Relaxed structures: Ag2SiSe3

Films of Ag2SiSe3 were cut with (010) or (100) faces. Each has the bulk's composition, and bare surfaces. Indices refer to the conventional cell of the ordered crystal (Cmc21). The in-plane lattice was held at the bulk's, and all atoms relaxed.

The (010) surface of Ag2SiSe3 (Cmc21), 10.8 Å film, relaxed in HSE06:
36
Lattice="12.3343 0 0 0 6.6579 0 0 0 21.7723" pbc="T T F"
Se 6.167 1.266 6.302
Se 1.827 0.539 6.646
Se 10.507 0.539 6.646
Si 6.167 3.223 7.226
Ag 2.214 2.968 7.321
Ag 10.121 2.968 7.321
Se 4.337 4.392 7.605
Se 7.997 4.392 7.605
Si 0 0.184 7.87
Ag 4.176 0.504 7.903
Ag 8.158 0.504 7.903
Se 0 4.379 8.05
Se 0 1.117 10.045
Ag 4.226 3.354 10.054
Ag 8.108 3.354 10.054
Si 0 3.525 10.203
Se 4.263 0.746 10.532
Se 8.072 0.746 10.532
Se 1.905 4.075 11.24
Se 10.43 4.075 11.24
Si 6.167 0.196 11.569
Ag 1.941 0.025 11.718
Ag 10.394 0.025 11.718
Se 6.167 4.446 11.727
Se 6.167 1.05 13.723
Si 6.167 3.513 13.902
Ag 1.991 3.833 13.869
Ag 10.344 3.833 13.869
Se 1.83 1.063 14.168
Se 10.504 1.063 14.168
Ag 3.953 6.296 14.452
Ag 8.381 6.296 14.452
Si 0 6.552 14.546
Se 4.34 3.868 15.126
Se 7.994 3.868 15.126
Se 0 4.595 15.47

The (010) surface of Ag2SiSe3 (Cmc21), 10.8 Å film, relaxed in PBEsol:
36
Lattice="12.0227 0 0 0 6.6465 0 0 0 21.7723" pbc="T T F"
Se 6.011 1.317 6.483
Se 1.838 0.564 6.722
Se 10.185 0.564 6.722
Ag 2.237 2.923 7.528
Ag 9.785 2.923 7.528
Si 6.011 3.247 7.545
Se 4.184 4.551 7.655
Se 7.839 4.551 7.655
Si 0 0.151 7.936
Se 0 4.311 7.974
Ag 4.078 0.639 8.098
Ag 7.945 0.639 8.098
Ag 4.266 3.159 9.833
Ag 7.757 3.159 9.833
Se 0 1.048 10.123
Si 0 3.464 10.139
Se 4.049 0.711 10.676
Se 7.974 0.711 10.676
Se 1.963 4.034 11.096
Se 10.06 4.034 11.096
Si 6.011 0.14 11.634
Se 6.011 4.372 11.65
Ag 1.746 6.482 11.939
Ag 10.277 6.482 11.939
Ag 1.933 3.962 13.674
Ag 10.089 3.962 13.674
Se 6.011 0.988 13.799
Si 6.011 3.474 13.837
Se 1.828 1.227 14.117
Se 10.195 1.227 14.117
Ag 3.774 6.247 14.244
Ag 8.249 6.247 14.244
Si 0 6.57 14.228
Se 4.173 3.887 15.051
Se 7.849 3.887 15.051
Se 0 4.64 15.289

The (010) surface of Ag2SiSe3 (Cmc21), 10.8 Å film, relaxed in r2SCAN:
36
Lattice="12.1609 0 0 0 6.6635 0 0 0 21.7723" pbc="T T F"
Se 6.08 1.327 6.38
Se 1.831 0.535 6.653
Se 10.33 0.535 6.653
Si 6.08 3.288 7.328
Ag 2.258 2.929 7.408
Ag 9.903 2.929 7.408
Se 4.257 4.527 7.579
Se 7.904 4.527 7.579
Si 0 0.149 7.868
Ag 4.109 0.642 8.04
Ag 8.052 0.642 8.04
Se 0 4.335 7.98
Ag 4.265 3.209 9.85
Ag 7.896 3.209 9.85
Se 0 1.063 10.051
Si 0 3.475 10.136
Se 4.143 0.703 10.654
Se 8.018 0.703 10.654
Se 1.938 4.035 11.118
Se 10.223 4.035 11.118
Si 6.08 0.143 11.636
Se 6.08 4.395 11.722
Ag 1.815 6.541 11.922
Ag 10.346 6.541 11.922
Ag 1.972 3.974 13.733
Ag 10.189 3.974 13.733
Se 6.08 1.003 13.793
Si 6.08 3.481 13.904
Se 1.824 1.195 14.193
Se 10.337 1.195 14.193
Ag 3.823 6.261 14.364
Ag 8.338 6.261 14.364
Si 0 6.62 14.444
Se 4.249 3.867 15.119
Se 7.911 3.867 15.119
Se 0 4.659 15.392
